Relaxed structures: F-43m ZnTe(110) on P21/c BaO2H2(001)

6 cells of ZnTe(110) on 3 of BaO2H2(001), with [1-1-2] along [010]; the film is strained by +4.5% and −4.7% in the plane and −0.1% along its normal. The learned potential PET-MAD placed the film on the substrate, for up to three pairs of terminations. DFT then relaxed up to 6 Å on each side of the interface, with the rest of the substrate held and the rest of the film rigid, and the same atoms of each slab alone.

The interface (48 Ba, 96 H, 96 O, 54 Te and 54 Zn atoms), relaxed in r2SCAN+rVV10:
348
Lattice="0 7.7902 0 -20.0948 0 0 0 0 50.4" pbc="T T F"
Ba -19.799 3.865 6.617
Ba -13.1 3.865 6.617
Ba -6.402 3.865 6.617
H -16.469 4.012 6.787
H -9.771 4.012 6.787
H -3.072 4.012 6.787
O -17.264 3.449 6.884
O -10.565 3.449 6.884
O -3.867 3.449 6.884
H -17.683 5.718 6.88
H -10.984 5.718 6.88
H -4.286 5.718 6.88
O -15.012 5.296 7.075
O -8.314 5.296 7.075
O -1.615 5.296 7.075
Ba -16.662 0.975 7.248
Ba -9.963 0.975 7.248
Ba -3.265 0.975 7.248
O -14.103 1.445 7.176
O -7.405 1.445 7.176
O -0.707 1.445 7.176
O -18.28 6.317 7.347
O -11.582 6.317 7.347
O -4.884 6.317 7.347
H -19.958 1.226 7.604
H -13.259 1.226 7.604
H -6.561 1.226 7.604
H -15.594 5.841 7.625
H -8.896 5.841 7.625
H -2.198 5.841 7.625
H -17.079 6.612 8.525
H -10.381 6.612 8.525
H -3.683 6.612 8.525
H -14.809 2.004 8.948
H -8.11 2.004 8.948
H -1.412 2.004 8.948
O -16.253 6.791 9.043
O -9.555 6.791 9.043
O -2.856 6.791 9.043
O -18.601 1.167 9.097
O -11.903 1.167 9.097
O -5.205 1.167 9.097
Ba -13.538 6.752 9.116
Ba -6.839 6.752 9.116
Ba -0.141 6.752 9.116
H -19.006 2.044 9.196
H -12.308 2.044 9.196
H -5.61 2.044 9.196
H -13.976 3.701 9.258
H -7.277 3.701 9.258
H -0.579 3.701 9.258
O -19.741 3.96 9.283
O -13.042 3.96 9.283
O -6.344 3.96 9.283
O -15.455 2.253 9.631
O -8.757 2.253 9.631
O -2.059 2.253 9.631
Ba -17.137 4.277 9.784
Ba -10.438 4.277 9.784
Ba -3.74 4.277 9.784
Ba -16.859 0.403 11.165
Ba -10.16 0.403 11.165
Ba -3.462 0.403 11.165
O -18.592 6.209 11.322
O -11.893 6.209 11.322
O -5.195 6.209 11.322
O -14.249 0.046 11.678
O -7.55 0.046 11.678
O -0.852 0.046 11.678
H -15.006 6.041 11.672
H -8.307 6.041 11.672
H -1.609 6.041 11.672
H -20.036 7.479 11.701
H -13.338 7.479 11.701
H -6.64 7.479 11.701
Ba -13.762 2.765 11.814
Ba -7.064 2.765 11.814
Ba -0.365 2.765 11.814
O -15.385 5.148 11.8
O -8.687 5.148 11.8
O -1.989 5.148 11.8
H -19.188 5.743 11.934
H -12.49 5.743 11.934
H -5.791 5.743 11.934
O -17.792 2.829 12.021
O -11.094 2.829 12.021
O -4.396 2.829 12.021
H -16.978 2.742 12.575
H -10.279 2.742 12.575
H -3.581 2.742 12.575
H -14.093 5.048 12.999
H -7.395 5.048 12.999
H -0.696 5.048 12.999
H -18.581 2.047 13.64
H -11.883 2.047 13.64
H -5.184 2.047 13.64
O -19.976 4.962 13.554
O -13.278 4.962 13.554
O -6.58 4.962 13.554
O -15.685 2.642 13.775
O -8.987 2.642 13.775
O -2.289 2.642 13.775
Ba -17.308 5.025 13.761
Ba -10.61 5.025 13.761
Ba -3.912 5.025 13.761
H -17.733 0.311 13.874
H -11.034 0.311 13.874
H -4.336 0.311 13.874
H -16.065 1.75 13.903
H -9.366 1.75 13.903
H -2.668 1.75 13.903
O -16.822 7.744 13.897
O -10.123 7.744 13.897
O -3.425 7.744 13.897
O -19.187 1.574 14.242
O -12.489 1.574 14.242
O -5.791 1.574 14.242
Ba -14.218 7.395 14.463
Ba -7.519 7.395 14.463
Ba -0.821 7.395 14.463
Ba -13.907 3.5 15.734
Ba -7.209 3.5 15.734
Ba -0.511 3.5 15.734
O -15.636 5.469 15.956
O -8.938 5.469 15.956
O -2.239 5.469 15.956
O -18.001 3.849 16.3
O -11.303 3.849 16.3
O -4.605 3.849 16.3
H -17.09 4.206 16.324
H -10.392 4.206 16.324
H -3.694 4.206 16.324
H -18.758 5.645 16.295
H -12.06 5.645 16.295
H -5.362 5.645 16.295
Ba -17.515 1.13 16.437
Ba -10.816 1.13 16.437
Ba -4.118 1.13 16.437
O -19.138 6.537 16.422
O -12.439 6.537 16.422
O -5.741 6.537 16.422
O -14.847 1.067 16.644
O -8.148 1.067 16.644
O -1.45 1.067 16.644
H -16.242 5.943 16.557
H -9.544 5.943 16.557
H -2.846 5.943 16.557
H -14.032 1.153 17.198
H -7.334 1.153 17.198
H -0.635 1.153 17.198
H -17.846 6.637 17.622
H -11.147 6.637 17.622
H -4.449 6.637 17.622
O -17.031 6.724 18.176
O -10.332 6.724 18.176
O -3.634 6.724 18.176
H -15.635 1.848 18.263
H -8.937 1.848 18.263
H -2.239 1.848 18.263
O -19.438 1.253 18.398
O -12.74 1.253 18.398
O -6.041 1.253 18.398
Ba -14.363 6.66 18.383
Ba -7.665 6.66 18.383
Ba -0.966 6.66 18.383
H -19.817 2.146 18.525
H -13.119 2.146 18.525
H -6.421 2.146 18.525
H -14.787 3.584 18.496
H -8.089 3.584 18.496
H -1.39 3.584 18.496
O -13.876 3.941 18.519
O -7.178 3.941 18.519
O -0.48 3.941 18.519
O -16.22 2.33 18.873
O -9.556 2.3 18.865
O -2.842 2.308 18.878
Ba -17.977 4.305 18.998
Ba -4.524 4.31 19.036
Ba -11.265 4.263 19.078
Ba -17.666 0.369 20.415
Ba -11.034 0.409 20.428
Ba -4.309 0.412 20.471
O -12.627 6.072 20.48
O -19.371 6.155 20.524
O -6.035 6.221 20.729
O -14.958 0.087 20.848
H -7.501 7.341 20.845
O -8.418 7.68 20.769
O -1.65 0.067 20.91
H -6.399 5.346 20.907
H -15.853 5.964 20.881
H -2.379 6.005 20.925
H -14.049 7.54 20.904
H -0.734 7.531 20.9
Ba -14.551 2.887 21.025
O -16.251 5.084 20.974
O -2.72 5.095 20.994
Ba -7.973 2.615 21.087
Ba -1.139 2.836 21.058
O -18.509 2.908 21.132
H -13.332 5.808 21.1
H -9.041 5.855 21.116
H -19.973 5.888 21.241
O -5.496 3.382 21.263
O -11.889 2.939 21.365
H -17.658 2.718 21.595
O -9.385 5.082 21.596
H -4.901 2.772 21.73
H -11.169 2.604 21.939
H -15.035 5.115 22.289
H -1.405 5.224 22.346
H -19.117 1.959 22.519
O -6.311 1.002 22.616
O -16.403 2.311 22.748
O -3.212 2.361 22.68
O -9.744 1.653 22.819
O -14.191 5.184 22.776
Ba -18.147 4.828 22.938
O -0.63 5.321 22.929
O -12.372 0.061 22.965
Ba -11.666 5.158 23.008
H -11.846 0.863 23.097
O -19.657 1.392 23.089
H -3.651 1.591 23.076
Ba -4.344 4.837 23.095
O -17.496 7.255 23.125
H -6.004 1.681 23.227
O -3.975 7.401 23.169
H -4.876 7.785 23.163
H -18.24 0.074 23.305
H -17.035 1.819 23.29
Ba -8.118 7.159 23.391
Ba -14.967 7.651 23.47
Ba -1.473 7.787 23.581
H -9.94 1.953 23.716
H -7.442 4.18 23.924
H -11.021 7.519 24.398
O -6.881 4.7 24.517
O -10.33 6.928 24.75
Te -0.026 3.736 26.226
Te -10.065 3.764 26.248
Zn -7.431 3.933 26.244
Te -6.718 1.307 26.254
Te -16.763 1.22 26.372
Te -3.354 6.323 26.402
Zn -10.781 6.301 26.504
Te -13.437 6.381 26.46
Zn -4.333 0.869 26.943
Zn -17.719 3.487 27.092
Zn -0.922 5.967 27.117
Zn -14.331 0.888 27.165
Zn -7.384 0.046 28.475
Zn -10.611 2.571 28.477
Zn -0.698 2.569 28.513
Te -6.703 5.215 28.484
Te -3.295 2.567 28.611
Zn -14.068 5.143 28.632
Zn -4.132 5.12 28.617
Te -20.025 7.781 28.642
Zn -17.424 7.758 28.582
Te -9.985 7.768 28.552
Te -13.25 2.621 28.687
Te -16.683 5.197 28.683
Te -6.66 1.298 30.717
Te -20.054 3.858 30.719
Te -9.986 3.875 30.722
Zn -7.388 3.889 30.684
Zn -10.691 6.454 30.708
Te -3.308 6.463 30.744
Zn -14.059 1.238 30.774
Zn -4.071 1.24 30.773
Te -16.672 1.277 30.751
Zn -17.455 3.825 30.797
Zn -0.712 6.427 30.786
Te -13.31 6.477 30.773
Te -13.336 2.586 32.895
Zn -10.744 2.551 32.894
Te -3.289 2.586 32.895
Zn -0.696 2.551 32.894
Zn -14.093 5.148 32.894
Zn -4.045 5.148 32.894
Te -16.685 5.183 32.895
Te -6.638 5.183 32.895
Zn -17.442 7.745 32.894
Zn -7.394 7.745 32.894
Te -20.034 7.779 32.895
Te -9.987 7.779 32.895
Te -16.685 1.288 35.045
Zn -14.093 1.253 35.044
Te -6.638 1.288 35.045
Zn -4.045 1.253 35.044
Zn -17.442 3.85 35.044
Zn -7.394 3.85 35.044
Te -20.034 3.884 35.045
Te -9.987 3.884 35.045
Zn -10.744 6.447 35.044
Zn -0.696 6.447 35.044
Te -13.336 6.481 35.045
Te -3.289 6.481 35.045
Te -13.336 2.586 37.195
Zn -10.744 2.551 37.195
Te -3.289 2.586 37.195
Zn -0.696 2.551 37.195
Zn -14.093 5.148 37.195
Zn -4.045 5.148 37.195
Te -16.685 5.183 37.195
Te -6.638 5.183 37.195
Zn -17.442 7.745 37.195
Zn -7.394 7.745 37.195
Te -20.034 7.779 37.195
Te -9.987 7.779 37.195
Zn -14.093 1.243 39.316
Zn -4.046 1.243 39.316
Zn -17.443 3.84 39.316
Zn -7.395 3.84 39.316
Zn -10.744 6.436 39.316
Zn -0.697 6.436 39.316
Te -16.695 1.274 39.356
Te -6.647 1.274 39.356
Te -20.044 3.871 39.356
Te -9.996 3.871 39.356
Te -13.346 6.468 39.356
Te -3.298 6.468 39.356
Te -13.337 2.594 41.459
Te -3.289 2.594 41.459
Te -16.686 5.19 41.459
Te -6.638 5.19 41.459
Te -20.035 7.787 41.459
Te -9.988 7.787 41.459
Zn -10.736 2.574 41.569
Zn -0.689 2.574 41.569
Zn -14.085 5.171 41.569
Zn -4.038 5.171 41.569
Zn -17.434 7.768 41.569
Zn -7.387 7.768 41.569
Zn -14.339 0.852 43.079
Zn -4.292 0.852 43.079
Zn -17.689 3.449 43.079
Zn -7.641 3.449 43.079
Zn -10.99 6.046 43.079
Zn -0.943 6.046 43.079
Te -16.77 1.163 43.822
Te -6.723 1.163 43.822
Te -10.072 3.759 43.822
Te -0.025 3.759 43.822
Te -13.421 6.356 43.822
Te -3.374 6.356 43.822

The strained slab of F-43m ZnTe(110) alone (54 Te and 54 Zn atoms), relaxed in r2SCAN+rVV10:
108
Lattice="0 7.7902 0 -20.0948 0 0 0 0 30.72" pbc="T T F"
Te -16.744 1.183 6.582
Te -6.697 1.185 6.586
Te -20.092 3.78 6.582
Te -10.049 3.781 6.583
Te -13.397 6.376 6.582
Te -3.346 6.378 6.582
Zn -14.314 0.872 7.328
Zn -4.268 0.872 7.329
Zn -17.662 3.468 7.327
Zn -7.618 3.47 7.328
Zn -10.967 6.066 7.327
Zn -0.917 6.065 7.327
Zn -7.36 -0.001 8.838
Zn -10.709 2.597 8.837
Zn -0.661 2.596 8.836
Zn -14.057 5.193 8.836
Zn -4.011 5.193 8.837
Zn -17.407 7.789 8.837
Te -20.007 0.018 8.947
Te -9.961 0.019 8.947
Te -13.309 2.615 8.947
Te -3.262 2.615 8.948
Te -16.657 5.212 8.946
Te -6.612 5.211 8.948
Te -16.666 1.297 11.048
Te -6.617 1.297 11.048
Te -20.016 3.894 11.047
Te -9.969 3.895 11.048
Te -13.318 6.491 11.048
Te -3.27 6.49 11.048
Zn -14.065 1.265 11.09
Zn -4.017 1.264 11.091
Zn -17.415 3.862 11.09
Zn -7.368 3.861 11.091
Zn -10.717 6.459 11.09
Zn -0.669 6.458 11.09
Te -20.005 0.015 13.21
Te -9.957 0.015 13.21
Te -13.306 2.612 13.21
Zn -10.714 2.578 13.21
Te -3.259 2.612 13.21
Zn -0.666 2.578 13.21
Te -16.655 5.209 13.21
Zn -14.063 5.174 13.21
Te -6.608 5.209 13.21
Zn -4.016 5.174 13.21
Zn -17.412 7.771 13.21
Zn -7.365 7.771 13.21
Te -16.655 1.314 15.361
Zn -14.063 1.279 15.36
Te -6.608 1.314 15.361
Zn -4.016 1.279 15.36
Te -20.005 3.91 15.361
Zn -17.412 3.876 15.36
Te -9.957 3.91 15.361
Zn -7.365 3.876 15.36
Te -13.306 6.507 15.361
Zn -10.714 6.473 15.36
Te -3.259 6.507 15.361
Zn -0.666 6.473 15.36
Te -20.005 0.015 17.511
Te -9.957 0.015 17.511
Te -13.306 2.612 17.511
Zn -10.714 2.578 17.511
Te -3.259 2.612 17.511
Zn -0.666 2.578 17.511
Te -16.655 5.209 17.511
Zn -14.063 5.174 17.511
Te -6.608 5.209 17.511
Zn -4.016 5.174 17.511
Zn -17.412 7.771 17.511
Zn -7.365 7.771 17.511
Zn -14.064 1.269 19.632
Zn -4.016 1.269 19.632
Zn -17.413 3.866 19.632
Zn -7.365 3.866 19.632
Zn -10.715 6.462 19.632
Zn -0.667 6.462 19.632
Te -16.665 1.3 19.672
Te -6.618 1.3 19.672
Te -20.014 3.897 19.672
Te -9.967 3.897 19.672
Te -13.316 6.494 19.672
Te -3.269 6.494 19.672
Te -20.005 0.023 21.775
Te -9.958 0.023 21.775
Te -13.307 2.62 21.775
Te -3.26 2.62 21.775
Te -16.656 5.216 21.775
Te -6.609 5.216 21.775
Zn -17.405 0.004 21.885
Zn -7.357 0.004 21.885
Zn -10.707 2.6 21.885
Zn -0.659 2.6 21.885
Zn -14.056 5.197 21.885
Zn -4.008 5.197 21.885
Zn -14.31 0.878 23.395
Zn -4.262 0.878 23.395
Zn -17.659 3.475 23.395
Zn -7.611 3.475 23.395
Zn -10.961 6.072 23.395
Zn -0.913 6.072 23.395
Te -16.741 1.189 24.138
Te -6.693 1.189 24.138
Te -20.09 3.785 24.138
Te -10.042 3.785 24.138
Te -13.391 6.382 24.138
Te -3.344 6.382 24.138
